Relaxed point defects in BaZnAs2O7 (P21/c)

Each is one defect in a periodic cell, named by the atoms that it adds and removes. Nearby atoms may have rearranged, and its site needn't be the most stable one. Unless it was free, the lattice is the bulk crystal's, which may come from another functional.

O in place of one As atom (As15Ba8O57Zn8, charge -5), loosely relaxed in r2SCAN:
88
Lattice="5.6442 -8.5562 0.0042 5.6442 8.5562 0.0042 0.0131 0 13.3703" pbc="T T T"
O 3.721 -3.87 0.042
As 7.471 -2.656 0.13
As 2.002 -2.508 0.234
O 9.131 -2.936 0.251
O 7.221 -0.92 0.472
O 0.816 -0.881 0.648
O 4.58 -5.936 1.327
O 4.584 2.985 1.311
Zn 6.645 3.097 1.321
O 6.692 -3.464 1.403
Zn 6.511 -5.527 1.459
O 6.84 5.021 1.462
O 1.773 1.388 2.04
As 6.973 -0.242 2.081
O 7.359 1.393 2.07
As 1.226 -0.216 2.162
O 5.382 -0.508 2.488
Ba 4.316 -2.949 2.75
Ba 4.461 5.623 2.881
O 2.496 -0.952 3.029
O 8.076 -0.989 3.12
O 5.504 8.078 3.108
O 5.877 -5.246 3.477
O 5.865 3.34 3.718
Ba 9.621 1.396 3.801
Ba 3.95 1.375 3.855
O 8.583 3.804 4.013
O 2.897 3.796 4.167
As 6.936 -4.559 4.601
O 6.523 -2.921 4.587
As 7.062 4.107 4.617
O 6.679 5.736 4.698
Zn 7.503 -1.3 5.201
Zn 1.883 -1.038 5.212
O 7.416 0.829 5.245
O 1.621 0.967 5.331
O 9.465 -1.587 5.352
O 3.885 -0.893 5.354
O 6.56 -5.223 6.163
O 7.045 3.4 6.245
O 10.565 0.576 6.261
O 5.028 1.516 6.435
As 6.691 1.681 6.508
As 6.383 -6.976 6.744
O 4.136 -3.193 6.683
As 4.621 -1.622 6.734
As 10.374 -1.375 6.78
O 6.319 -1.27 6.795
O 6.423 7.155 6.975
O 4.541 5.32 7.164
O 1.964 1.298 7.933
O 5.316 -6.32 8.019
O 7.429 1.438 8.008
O 9.476 -0.866 8.139
Zn 3.896 1.258 8.124
O 4.137 -0.745 8.16
Zn 9.44 1.142 8.3
O 4.749 2.998 8.7
As 4.319 4.642 8.734
O 8.381 -3.721 9.244
O 4.12 -3.912 9.258
Ba 7.14 -1.375 9.476
Ba 1.838 -1.388 9.555
O 5.348 -3.37 9.821
O 5.439 5.337 9.811
Ba 6.788 -5.701 10.165
O 8.844 1.026 10.227
O 3.097 -3.629 10.252
O 3.253 1.007 10.281
Ba 6.95 3.014 10.513
O 5.839 -8.21 10.786
O 5.922 0.554 10.903
As 9.9 0.263 11.344
O 9.359 -1.353 11.361
As 4.339 0.301 11.363
O 3.924 -1.296 11.614
Zn 4.624 -3.28 11.725
O 4.798 -5.456 11.797
O 4.584 3.578 11.925
Zn 4.807 5.659 11.894
O 6.729 -2.844 12.019
O 6.739 5.681 12.169
O 9.64 0.911 12.903
O 4.095 1.059 12.944
O 7.756 2.703 13.047
O 2.145 3.028 13.148
As 3.827 -5.706 13.177
As 3.806 2.787 13.198

O in place of one As atom (As15Ba8O57Zn8, charge -2, atomic moments summing to 0.9 μB), loosely relaxed in r2SCAN:
88
Lattice="5.6442 -8.5562 0.0042 5.6442 8.5562 0.0042 0.0131 0 13.3703" pbc="T T T"
As 7.446 -2.657 0.114
O 3.493 -3.032 0.207
O 9.106 -2.955 0.16
As 1.839 -2.704 0.168
O 1.683 -0.972 0.473
O 7.225 -0.931 0.459
O 4.551 -5.762 1.32
O 4.551 2.977 1.326
O 6.686 -3.463 1.398
Zn 6.557 -5.511 1.478
Zn 6.575 3.029 1.549
O 6.729 5.063 1.466
O 1.832 1.342 1.938
O 7.515 1.349 1.961
As 1.384 -0.272 2.066
As 7.004 -0.251 2.071
O 5.427 8.001 2.431
O 5.408 -0.441 2.499
Ba 4.406 -2.905 2.938
Ba 4.363 5.564 2.928
O 8.071 -1.029 3.123
O 2.453 -0.974 3.161
O 5.953 -5.303 3.468
O 5.964 3.277 3.59
Ba 9.737 1.288 3.811
Ba 3.951 1.322 3.933
O 8.645 3.736 4.038
O 2.937 3.73 4.261
As 6.968 -4.622 4.644
O 6.551 -2.984 4.643
As 7.104 4.057 4.581
O 6.678 5.677 4.643
Zn 7.496 -1.308 5.186
O 7.432 0.811 5.226
O 9.486 -1.529 5.321
Zn 1.873 -1.1 5.286
O 1.539 0.912 5.335
O 3.881 -1.037 5.404
O 6.526 -5.257 6.199
O 6.975 3.379 6.203
O 10.502 0.612 6.334
O 5.03 1.45 6.44
As 6.69 1.654 6.486
As 6.355 -6.989 6.777
As 4.639 -1.619 6.838
As 10.334 -1.39 6.797
O 6.335 -1.307 6.803
O 4.098 -3.177 7.005
O 6.384 7.115 6.961
O 4.439 5.335 7.143
O 1.956 1.229 7.934
O 7.435 1.442 7.991
O 5.361 -6.319 8.134
Zn 3.893 1.295 8.134
O 9.479 -0.865 8.179
O 4.204 -0.699 8.243
Zn 9.429 1.175 8.197
O 4.74 3.028 8.66
As 4.276 4.658 8.718
O 4.144 -3.933 9.276
O 8.359 -3.715 9.301
Ba 7.118 -1.324 9.434
Ba 1.788 -1.286 9.455
O 5.308 -3.442 9.831
O 5.402 5.358 9.797
O 3.101 -3.64 10.128
O 8.885 1.124 10.225
Ba 6.845 -5.707 10.269
O 3.265 1.085 10.276
Ba 6.857 2.98 10.458
O 5.866 -8.188 10.889
O 5.931 0.551 10.938
O 9.315 -1.34 11.319
As 9.891 0.238 11.259
As 4.328 0.325 11.34
O 3.861 -1.28 11.448
Zn 4.673 5.566 11.771
Zn 4.615 -3.096 11.855
O 4.588 3.529 11.929
O 4.676 -5.164 11.978
O 6.653 -2.833 12.016
O 6.698 5.676 12.071
O 9.629 0.883 12.882
O 4.078 1.024 12.945
O 2.135 3.018 13.135
O 7.802 2.976 13.138
As 9.451 2.615 13.202
As 3.795 2.75 13.208

O in place of one As atom (As15Ba8O57Zn8, charge -4, atomic moments summing to 0.9 μB), loosely relaxed in r2SCAN:
88
Lattice="5.6442 -8.5562 0.0042 5.6442 8.5562 0.0042 0.0131 0 13.3703" pbc="T T T"
O 3.789 -3.847 0.076
As 7.497 -2.654 0.117
O 9.154 -2.949 0.21
As 1.939 -2.458 0.229
O 7.235 -0.929 0.458
O 0.821 -0.872 0.651
O 4.604 -5.953 1.303
O 4.567 2.941 1.32
O 6.719 -3.477 1.378
Zn 6.632 3.095 1.354
O 6.781 5.041 1.421
Zn 6.519 -5.548 1.47
O 7.389 1.384 2.042
As 6.974 -0.242 2.069
O 1.793 1.376 2.055
As 1.229 -0.22 2.18
O 5.378 -0.496 2.463
Ba 4.338 -2.942 2.724
Ba 4.445 5.618 2.882
O 2.492 -0.969 3.044
O 8.059 -1.007 3.115
O 5.496 8.074 3.104
O 5.887 -5.25 3.472
O 5.904 3.327 3.66
Ba 9.62 1.401 3.804
Ba 3.949 1.356 3.866
O 8.609 3.839 4.04
O 2.898 3.798 4.194
As 6.932 -4.568 4.613
O 6.489 -2.935 4.615
As 7.064 4.113 4.596
O 6.645 5.731 4.693
Zn 7.475 -1.304 5.184
Zn 1.861 -1.039 5.209
O 7.403 0.819 5.234
O 9.446 -1.557 5.354
O 3.879 -0.966 5.381
O 1.612 0.957 5.37
O 6.531 -5.218 6.176
O 7.019 3.4 6.221
O 10.531 0.631 6.307
O 5.022 1.499 6.422
As 6.683 1.684 6.49
As 6.367 -6.959 6.776
As 4.612 -1.603 6.801
As 10.355 -1.379 6.781
O 6.315 -1.299 6.812
O 4.049 -3.151 6.94
O 6.402 7.153 6.961
O 4.505 5.323 7.152
O 1.957 1.266 7.957
O 7.431 1.451 7.988
O 5.343 -6.288 8.091
Zn 3.886 1.286 8.094
O 9.501 -0.864 8.161
O 4.167 -0.694 8.214
Zn 9.444 1.162 8.248
O 4.72 3.002 8.696
As 4.305 4.65 8.729
O 4.215 -3.941 9.236
O 8.372 -3.708 9.259
Ba 1.769 -1.321 9.515
Ba 7.201 -1.311 9.464
O 5.348 -3.426 9.799
O 5.44 5.323 9.802
O 3.158 -3.67 10.033
O 8.838 1.04 10.19
Ba 6.899 -5.749 10.261
O 3.249 0.969 10.313
Ba 6.905 2.984 10.536
O 5.835 -8.184 10.773
O 5.927 0.534 10.928
O 9.36 -1.333 11.345
As 9.891 0.287 11.32
As 4.345 0.256 11.372
O 3.955 -1.366 11.547
O 4.744 -5.375 11.725
Zn 4.734 -3.23 11.84
O 4.577 3.526 11.929
Zn 4.792 5.647 11.88
O 6.754 -2.846 11.995
O 6.729 5.722 12.133
O 9.647 0.958 12.863
O 4.087 0.99 12.958
O 7.763 2.767 13.052
O 2.144 2.977 13.136
As 3.836 -5.654 13.167
As 3.805 2.732 13.205

Ba in place of one O atom (As16Ba9O55Zn8, charge +2), loosely relaxed in r2SCAN:
88
Lattice="5.6442 -8.5562 0.0042 5.6442 8.5562 0.0042 0.0131 0 13.3703" pbc="T T T"
O 3.561 -2.993 0.201
O 9.195 -2.95 0.205
As 1.904 -2.685 0.163
As 7.531 -2.672 0.208
O 1.702 -0.949 0.425
O 7.288 -0.949 0.48
O 4.602 -5.664 1.31
O 4.555 2.957 1.251
Zn 6.563 2.978 1.388
O 6.778 5.092 1.447
Zn 6.609 -5.528 1.539
O 6.829 -3.476 1.522
As 1.424 -0.283 2.029
O 1.901 1.324 1.957
O 7.536 1.33 1.997
As 7.052 -0.276 2.093
O 5.463 -0.515 2.527
O 5.486 7.999 2.461
Ba 4.38 5.58 2.811
Ba 4.459 -2.98 2.876
O 8.127 -1.074 3.128
O 2.486 -1.05 3.115
O 5.898 3.276 3.295
O 6.013 -5.342 3.549
Ba 9.742 1.225 3.801
Ba 4.024 1.321 3.777
O 8.645 3.638 4.035
O 3.024 3.777 4.252
As 7.041 3.88 4.34
As 7.061 -4.592 4.64
O 6.53 -2.999 4.78
O 6.683 5.476 4.798
Zn 1.88 -1.195 5.044
Zn 7.496 -1.374 5.134
O 7.317 0.602 5.181
O 1.699 0.797 5.222
O 9.518 -1.349 5.378
O 3.815 -1.544 5.475
O 6.619 3.062 5.853
O 6.776 -5.269 6.243
O 4.955 -7.358 6.532
As 6.606 -6.99 6.549
O 4.903 1.131 6.519
As 6.562 1.381 6.46
As 10.272 -1.476 6.867
O 6.322 7.264 6.875
As 4.634 -1.656 6.959
O 6.284 -1.286 6.98
O 4.459 5.317 7.174
O 4.376 -3.348 7.366
Ba 7.267 4.885 7.378
O 7.446 1.573 7.894
O 1.765 1.363 8.014
O 3.806 -0.837 8.201
O 9.568 -0.735 8.202
Zn 3.774 1.243 8.215
Zn 9.468 1.318 8.274
O 4.784 2.987 8.544
O 4.829 -5.622 8.752
As 4.299 4.581 8.781
As 4.178 -4.073 9.098
O 8.441 -3.679 9.392
Ba 7.253 -1.321 9.618
O 5.599 5.266 9.654
Ba 1.553 -1.034 9.815
O 5.393 -3.256 9.97
O 3.24 1.107 10.236
O 8.78 1.032 10.258
Ba 6.932 -5.502 10.554
Ba 6.874 2.895 10.69
O 5.879 0.526 10.916
O 5.821 -7.859 10.973
O 9.569 -1.326 11.31
As 4.279 0.314 11.317
As 9.882 0.327 11.334
O 3.77 -1.286 11.412
O 4.503 -5.08 11.899
Zn 4.763 -2.974 11.934
O 4.515 3.544 11.861
Zn 4.758 5.57 11.932
O 6.775 5.66 12.046
O 6.755 -2.886 12.109
O 9.565 0.945 12.94
O 4.008 1.019 12.896
As 3.762 2.747 13.168
As 9.45 2.692 13.227
O 2.11 3.04 13.167
O 7.789 3.016 13.186

Ba in place of one O atom (As16Ba9O55Zn8, charge +4), loosely relaxed in r2SCAN:
88
Lattice="5.6442 -8.5562 0.0042 5.6442 8.5562 0.0042 0.0131 0 13.3703" pbc="T T T"
O 3.536 -3.122 0.09
As 1.886 -2.716 0.104
O 9.224 -3.01 0.19
As 7.576 -2.7 0.207
O 7.329 -0.972 0.44
O 1.782 -0.993 0.455
O 4.584 -5.555 1.07
O 4.624 2.97 1.308
Zn 6.588 -5.549 1.485
O 6.812 -3.475 1.501
Zn 6.639 3.001 1.459
O 6.891 5.035 1.455
O 1.892 1.316 1.939
O 7.594 1.316 1.912
As 1.457 -0.303 2.04
As 7.084 -0.286 2.04
O 5.509 8.007 2.443
O 5.496 -0.518 2.484
Ba 4.414 -2.953 2.678
Ba 4.502 5.6 2.785
O 8.146 -1.066 3.105
O 2.521 -1.024 3.155
O 5.985 -5.326 3.482
O 6.147 3.203 3.494
Ba 4.041 1.383 3.575
Ba 9.745 1.243 3.702
O 3.059 3.808 4.084
O 3.118 -4.698 4.455
As 7.116 -4.581 4.497
As 7.091 4.023 4.602
O 6.593 5.609 4.749
O 6.504 -3.023 4.769
Zn 7.576 -1.359 5.067
Zn 1.834 -1.2 5.093
O 7.483 0.742 5.162
O 1.731 0.826 5.201
O 9.558 -1.354 5.329
O 3.827 -1.448 5.611
O 6.877 -5.247 6.136
O 6.75 3.272 6.195
O 5.08 1.048 6.323
As 6.794 1.556 6.442
O 4.908 -7.017 6.502
As 6.611 -6.983 6.506
Ba 4.517 -4.032 6.654
As 4.79 -0.667 6.753
As 4.696 6.99 6.799
O 6.33 7.424 6.822
O 6.311 -1.366 6.859
O 4.57 5.256 7.071
O 7.434 1.347 7.966
O 1.65 1.408 8.027
O 9.579 -0.827 8.125
O 4.027 -0.511 8.241
Zn 9.494 1.152 8.302
O 4.672 2.933 8.441
Zn 3.545 1.41 8.486
As 4.201 4.555 8.637
O 4.739 -5.664 8.882
O 8.23 -3.822 9.002
O 8.249 4.552 9.441
Ba 1.561 -1.381 9.587
Ba 7.241 -1.383 9.569
O 5.247 5.23 9.777
As 4.099 -4.51 9.938
O 5.201 -3.253 10.018
O 8.755 1.026 10.24
O 3.107 1.076 10.395
Ba 6.572 2.777 10.472
Ba 7.047 -5.55 10.645
O 5.809 -8.032 10.757
O 5.759 0.335 10.938
As 9.886 0.233 11.231
O 9.401 -1.365 11.34
As 4.174 0.262 11.424
O 3.601 -1.311 11.509
O 4.374 -5.114 11.637
Zn 4.699 5.519 11.823
O 4.415 3.473 11.864
O 6.692 5.65 12.042
O 6.77 -2.939 12.109
Zn 4.859 -2.675 12.063
O 9.692 0.948 12.842
O 4.041 0.987 13.012
O 7.696 2.931 13.033
As 9.331 2.625 13.094
As 3.789 2.723 13.245
O 2.132 3.011 13.229

Ba in place of one O atom (As16Ba9O55Zn8, charge -2), loosely relaxed in r2SCAN:
88
Lattice="5.6442 -8.5562 0.0042 5.6442 8.5562 0.0042 0.0131 0 13.3703" pbc="T T T"
As 7.482 -2.771 0.11
O 3.517 -3.027 0.157
O 9.151 -3.011 0.197
As 1.879 -2.626 0.156
O 7.243 -1.026 0.35
O 1.76 -0.9 0.534
O 4.617 3.009 1.287
O 4.565 -5.768 1.388
O 6.745 -3.521 1.448
Zn 6.58 -5.567 1.547
Zn 6.627 3.064 1.469
O 6.809 5.115 1.461
O 7.487 1.293 1.822
As 7.015 -0.316 1.932
O 1.949 1.377 2.062
As 1.523 -0.244 2.154
O 5.43 -0.565 2.352
O 5.577 8.056 2.58
Ba 4.451 -2.968 2.739
Ba 4.484 5.619 2.797
O 8.131 -1.095 2.949
O 2.623 -1.028 3.161
O 5.956 3.355 3.452
O 5.945 -5.319 3.669
Ba 9.521 1.197 3.699
Ba 4.274 1.286 3.904
O 3.058 3.739 3.922
O 8.597 3.786 3.953
As 7.199 -4.59 4.583
As 7.029 4.016 4.568
O 6.669 -2.981 4.727
O 6.991 0.795 4.71
O 6.653 5.659 4.693
Zn 7.517 -1.174 4.981
Zn 2.082 -1.297 5.226
O 9.551 -1.351 5.332
O 2.053 0.697 5.341
O 3.987 -1.746 5.553
O 7.038 3.333 6.136
O 7.076 -5.254 6.177
Ba 4.326 -4.783 6.171
As 6.899 1.332 6.422
O 8.774 1.414 6.359
O 5.148 1.506 6.351
As 1.04 1.387 6.557
O 6.589 -0.761 6.709
As 10.287 -1.52 6.848
O 6.302 7.388 6.868
As 5.048 -1.709 6.996
O 4.492 5.298 7.137
Zn 4.003 1.295 7.913
O 1.998 1.363 7.986
O 4.23 -0.682 8.152
O 9.578 -0.745 8.168
O 7.058 1.423 8.188
Zn 9.086 1.301 8.323
O 4.594 3.022 8.723
O 4.494 -5.603 8.756
As 4.218 4.646 8.761
As 3.975 -3.89 9.018
O 8.286 -3.606 9.197
Ba 1.765 -1.237 9.571
Ba 7.129 -1.248 9.583
O 5.391 -3.314 9.846
O 5.358 5.369 9.793
Ba 6.887 -5.602 10.366
O 2.899 -3.756 10.362
O 8.736 1.018 10.356
O 3.192 1.064 10.381
Ba 6.746 2.904 10.467
O 5.81 -8.102 10.834
O 5.869 0.49 11.115
As 9.874 0.228 11.312
O 9.36 -1.369 11.384
As 4.246 0.295 11.429
O 3.772 -1.309 11.509
Zn 4.575 -3.158 11.731
Zn 4.689 5.542 11.825
O 4.499 3.507 11.9
O 6.711 -2.99 12.024
O 4.782 -5.209 12.061
O 6.636 5.825 12.122
O 9.679 0.862 12.956
O 4.019 1.004 13.038
As 9.494 2.604 13.239
As 3.781 2.735 13.23
O 2.118 3.005 13.197
O 7.853 2.99 13.153

Ba in place of one O atom (As16Ba9O55Zn8, charge +3, atomic moments summing to 0.8 μB), loosely relaxed in r2SCAN:
88
Lattice="5.6442 -8.5562 0.0042 5.6442 8.5562 0.0042 0.0131 0 13.3703" pbc="T T T"
As 1.888 -2.725 0.11
O 3.543 -3.068 0.166
O 9.207 -3.021 0.191
As 7.554 -2.717 0.177
O 1.725 -0.998 0.441
O 7.297 -0.994 0.454
O 4.548 -5.689 1.309
O 4.613 2.951 1.295
Zn 6.636 2.991 1.414
O 6.842 5.038 1.441
Zn 6.572 -5.566 1.48
O 6.789 -3.507 1.467
O 1.884 1.305 1.935
O 7.54 1.296 1.944
As 1.452 -0.316 2.037
As 7.068 -0.313 2.056
O 5.491 -0.562 2.533
O 5.515 7.992 2.479
Ba 4.427 -2.988 2.697
Ba 4.487 5.59 2.773
O 8.149 -1.081 3.11
O 2.527 -1.034 3.144
O 6.032 -5.332 3.538
O 6.113 3.212 3.468
Ba 4.046 1.377 3.561
Ba 9.74 1.259 3.682
O 3.103 3.808 4.132
O 8.731 3.836 4.401
As 7.159 -4.578 4.545
As 7.067 4.018 4.576
O 6.591 5.611 4.73
O 6.55 -3.014 4.784
Zn 7.585 -1.341 5.084
Zn 1.837 -1.2 5.098
O 7.515 0.747 5.184
O 1.798 0.828 5.233
O 9.561 -1.365 5.333
O 3.827 -1.429 5.617
O 6.923 -5.242 6.183
O 6.734 3.273 6.169
O 5.087 1.058 6.292
As 6.794 1.564 6.447
O 4.938 -7.047 6.459
As 6.631 -6.981 6.514
Ba 4.472 -4.047 6.575
As 4.785 -0.645 6.763
As 4.69 7.005 6.81
O 6.326 7.425 6.819
O 6.306 -1.342 6.874
O 4.557 5.273 7.1
O 1.645 1.402 8.049
O 7.417 1.367 7.979
O 9.566 -0.801 8.126
O 4.036 -0.445 8.249
Zn 9.488 1.171 8.346
O 4.698 2.95 8.474
Zn 3.54 1.456 8.552
O 2.705 -3.719 8.656
As 4.215 4.569 8.671
O 4.654 -5.635 8.791
O 8.25 -3.813 9.052
Ba 1.579 -1.336 9.545
Ba 7.201 -1.388 9.613
As 3.854 -4.406 9.722
O 5.278 5.248 9.794
O 5.131 -3.297 9.973
O 8.731 1.001 10.285
O 3.06 1.066 10.435
Ba 6.698 2.861 10.489
Ba 6.899 -5.56 10.605
O 5.775 -8.053 10.788
O 5.742 0.45 10.88
As 9.859 0.231 11.299
O 9.387 -1.379 11.369
As 4.179 0.248 11.413
O 3.675 -1.345 11.483
Zn 4.709 5.518 11.828
O 4.48 3.463 11.876
O 4.62 -5.127 11.953
Zn 4.799 -2.911 12.002
O 6.734 5.624 12.021
O 6.771 -2.924 12.071
O 9.671 0.894 12.924
O 4.048 0.965 13.009
O 7.787 2.944 13.093
As 9.434 2.614 13.2
As 3.789 2.704 13.222
O 2.134 2.998 13.201

Ba in place of one O atom (As16Ba9O55Zn8, charge -1, atomic moments summing to 0.8 μB), loosely relaxed in r2SCAN:
88
Lattice="5.6442 -8.5562 0.0042 5.6442 8.5562 0.0042 0.0131 0 13.3703" pbc="T T T"
O 3.522 -3.024 0.144
As 7.508 -2.759 0.14
O 9.176 -2.996 0.19
As 1.878 -2.644 0.16
O 7.257 -1.02 0.385
O 1.744 -0.92 0.529
O 4.612 2.996 1.272
O 4.582 -5.715 1.357
Zn 6.608 -5.594 1.541
O 6.792 -3.534 1.472
Zn 6.607 3.044 1.457
O 6.823 5.102 1.476
O 7.465 1.287 1.885
As 7.008 -0.329 1.972
O 1.978 1.353 2.056
As 1.531 -0.261 2.152
O 5.42 -0.581 2.382
O 5.586 8.052 2.594
Ba 4.459 -2.988 2.684
Ba 4.459 5.623 2.772
O 8.103 -1.101 3.012
O 2.622 -1.053 3.168
O 5.946 3.32 3.455
O 5.969 -5.385 3.648
Ba 9.516 1.154 3.698
Ba 4.273 1.266 3.909
O 3.091 3.713 3.895
O 8.575 3.796 3.954
As 7.228 -4.636 4.543
As 7.005 4.051 4.53
O 6.644 -3.047 4.686
O 6.593 5.674 4.663
O 7.007 0.686 4.883
Zn 7.46 -1.262 5.09
Zn 2.025 -1.292 5.203
O 9.507 -1.322 5.364
O 2.1 0.679 5.366
O 3.918 -1.849 5.571
O 7.129 -5.282 6.149
Ba 4.41 -4.737 6.108
O 6.955 3.397 6.131
O 8.788 1.602 6.347
O 5.162 1.484 6.394
As 6.918 1.535 6.434
As 1.065 1.391 6.556
O 6.466 -1.203 6.844
As 10.29 -1.509 6.851
O 6.308 7.375 6.855
As 4.844 -1.75 7.065
O 4.473 5.319 7.147
Zn 3.98 1.341 7.941
O 1.99 1.394 8.005
O 4.096 -0.67 8.168
O 9.601 -0.696 8.162
O 7.094 1.347 8.161
Zn 9.137 1.322 8.299
O 4.568 -5.563 8.713
O 4.662 3.043 8.708
As 4.223 4.652 8.769
As 4.1 -3.866 8.969
O 8.284 -3.634 9.2
Ba 1.699 -1.206 9.572
Ba 7.197 -1.24 9.582
O 5.329 5.403 9.811
O 5.42 -3.29 9.907
O 2.794 -3.691 10.047
O 3.227 1.07 10.338
O 8.777 1.069 10.325
Ba 6.929 -5.597 10.421
Ba 6.763 2.929 10.496
O 5.829 -8.048 10.88
O 5.889 0.486 11.074
As 9.886 0.274 11.321
O 9.379 -1.324 11.391
As 4.268 0.288 11.392
O 3.78 -1.316 11.47
Zn 4.669 -3.082 11.791
Zn 4.689 5.559 11.825
O 4.487 3.51 11.882
O 4.688 -5.151 11.99
O 6.734 -2.982 12.055
O 6.658 5.771 12.114
O 9.664 0.913 12.954
O 4.029 0.99 13.002
As 3.786 2.72 13.21
As 9.48 2.652 13.226
O 2.124 2.994 13.189
O 7.828 2.997 13.167

Zn in place of one O atom (As16Ba8O55Zn9, charge +2), loosely relaxed in r2SCAN:
88
Lattice="5.6442 -8.5562 0.0042 5.6442 8.5562 0.0042 0.0131 0 13.3703" pbc="T T T"
As 1.886 -2.726 0.144
O 3.537 -3.042 0.17
As 7.461 -2.67 0.215
O 9.13 -2.918 0.318
O 1.686 -0.993 0.432
O 7.224 -0.942 0.479
O 4.603 -5.69 1.334
O 4.577 2.932 1.359
O 6.741 5.058 1.432
Zn 6.614 -5.554 1.534
O 6.735 -3.489 1.498
Zn 6.599 3.001 1.489
As 1.406 -0.329 2.037
O 1.88 1.281 1.974
O 7.527 1.336 2.033
As 7.032 -0.268 2.097
O 5.463 7.951 2.453
O 5.455 -0.513 2.561
Ba 4.454 -2.985 2.874
Ba 4.403 5.546 2.887
O 2.445 -1.115 3.129
O 8.12 -1.065 3.126
O 6.036 -5.323 3.556
O 6.01 3.303 3.562
Ba 9.786 1.225 3.781
Ba 4.036 1.32 3.808
O 8.756 3.624 4.131
O 3.027 3.765 4.317
As 7.197 3.818 4.619
As 7.059 -4.574 4.67
O 6.573 -2.97 4.815
Zn 7.501 -1.261 5.098
Zn 1.971 -1.221 5.105
O 6.876 5.433 5.129
O 1.687 0.752 5.244
O 7.377 0.796 5.215
O 3.941 -1.36 5.376
O 9.544 -1.288 5.363
O 6.716 -5.304 6.252
O 6.905 3.198 6.266
O 4.913 1.308 6.486
O 4.966 -7.503 6.585
As 6.595 -7.023 6.56
As 6.586 1.369 6.591
As 4.715 -1.565 6.866
As 10.25 -1.403 6.877
O 6.349 -1.054 6.877
O 6.325 7.136 6.959
Zn 6.582 5.074 7.091
O 4.319 5.328 7.083
O 4.659 -3.266 7.191
O 1.744 1.352 8.031
O 3.885 -0.805 8.144
O 7.379 1.328 8.077
O 9.551 -0.75 8.248
Zn 3.746 1.215 8.22
Zn 9.409 1.328 8.323
O 4.65 2.918 8.6
O 4.634 -5.54 8.668
As 4.412 4.564 8.695
As 4.037 -3.929 8.804
O 6.028 5.089 9.05
Ba 7.237 -1.325 9.641
O 8.784 -3.54 9.653
Ba 1.606 -1.136 9.742
O 5.223 -3.243 9.874
O 8.81 0.978 10.319
O 3.204 1.099 10.271
Ba 6.888 -5.455 10.467
Ba 6.937 2.9 10.593
O 5.876 -7.864 10.911
O 5.857 0.533 10.906
O 9.687 -1.368 11.319
As 4.263 0.318 11.338
O 3.761 -1.282 11.448
As 9.964 0.296 11.352
Zn 4.711 -3.027 11.841
O 4.534 -5.121 11.915
O 4.632 3.559 11.987
O 6.731 5.638 12.032
O 6.737 -2.887 12.085
Zn 4.71 5.562 12.137
O 4.051 1.018 12.939
O 9.657 0.908 12.966
As 3.818 2.735 13.239
As 9.465 2.658 13.24
O 7.802 2.961 13.199
O 2.167 3.053 13.188

Zn in place of one O atom (As16Ba8O55Zn9, charge +4), loosely relaxed in r2SCAN:
88
Lattice="5.6442 -8.5562 0.0042 5.6442 8.5562 0.0042 0.0131 0 13.3703" pbc="T T T"
O 9.09 -3.026 0.193
As 7.449 -2.67 0.203
As 7.347 5.81 0.162
O 3.367 -2.992 0.307
O 1.533 -1.006 0.424
O 7.214 -0.954 0.497
O 4.567 -5.577 1.357
O 4.526 2.806 1.428
O 6.556 5.03 1.431
Zn 6.565 -5.546 1.504
O 6.704 -3.5 1.475
Zn 6.547 2.978 1.526
As 1.23 -0.355 2.026
O 1.681 1.263 2.019
As 6.967 -0.278 2.121
O 7.473 1.326 2.058
O 5.292 7.884 2.418
O 5.375 -0.494 2.548
Ba 4.332 -2.935 2.901
Ba 4.253 5.499 2.856
O 2.261 -1.095 3.165
O 8.045 -1.088 3.151
O 5.975 -5.282 3.591
O 5.873 3.345 3.629
Ba 3.89 1.367 3.734
Ba 9.733 1.217 3.762
O 8.653 3.566 4.086
As 7.119 3.83 4.624
As 6.899 -4.463 4.715
O 2.879 3.801 4.689
O 6.411 -2.87 4.803
Zn 7.537 -1.296 5.145
Zn 1.816 -1.086 5.1
O 6.986 5.427 5.208
O 3.819 -1.08 5.317
O 7.466 0.711 5.267
O 1.627 1.006 5.348
O 9.572 -1.365 5.403
O 6.865 3.137 6.271
O 6.149 -5.122 6.38
O 5.025 1.015 6.483
As 6.718 1.404 6.594
As 6.45 -6.949 6.681
As 4.665 -0.855 6.748
O 10.502 1.088 6.656
O 6.27 -1.285 6.946
As 4.707 7.005 6.871
O 6.415 7.227 6.892
O 3.93 -3.135 7.08
Zn 7.535 5.222 7.12
O 4.399 5.254 7.116
As 5.021 -4.228 7.792
O 3.738 -0.568 8.13
O 7.396 1.206 8.105
O 1.628 1.635 8.143
O 9.723 -0.879 8.285
Zn 9.407 1.152 8.353
O 4.155 -5.449 8.502
Zn 3.618 1.389 8.474
O 4.85 2.858 8.502
As 4.846 4.523 8.635
O 6.213 -3.633 8.765
O 6.522 4.951 8.782
Ba 7.402 -1.39 9.648
Ba 1.572 -1.143 9.843
O 3.911 5.069 9.914
O 8.91 1.023 10.3
O 3.196 1.058 10.412
Ba 7.048 2.845 10.632
Ba 6.976 -5.462 10.685
O 5.913 0.485 10.845
O 5.91 -7.836 11
O 3.91 -1.403 11.309
As 4.355 0.237 11.358
As 9.987 0.343 11.425
O 9.626 -1.285 11.475
O 4.497 -4.973 11.943
Zn 4.594 5.417 11.903
O 4.676 3.368 12.045
O 6.661 5.606 11.995
O 6.657 -2.895 12.082
Zn 4.666 -2.969 12.207
O 4.111 0.837 12.99
O 9.649 1.035 12.991
O 2.188 2.899 13.223
O 7.765 3.027 13.235
As 3.841 2.573 13.28
As 9.428 2.763 13.27
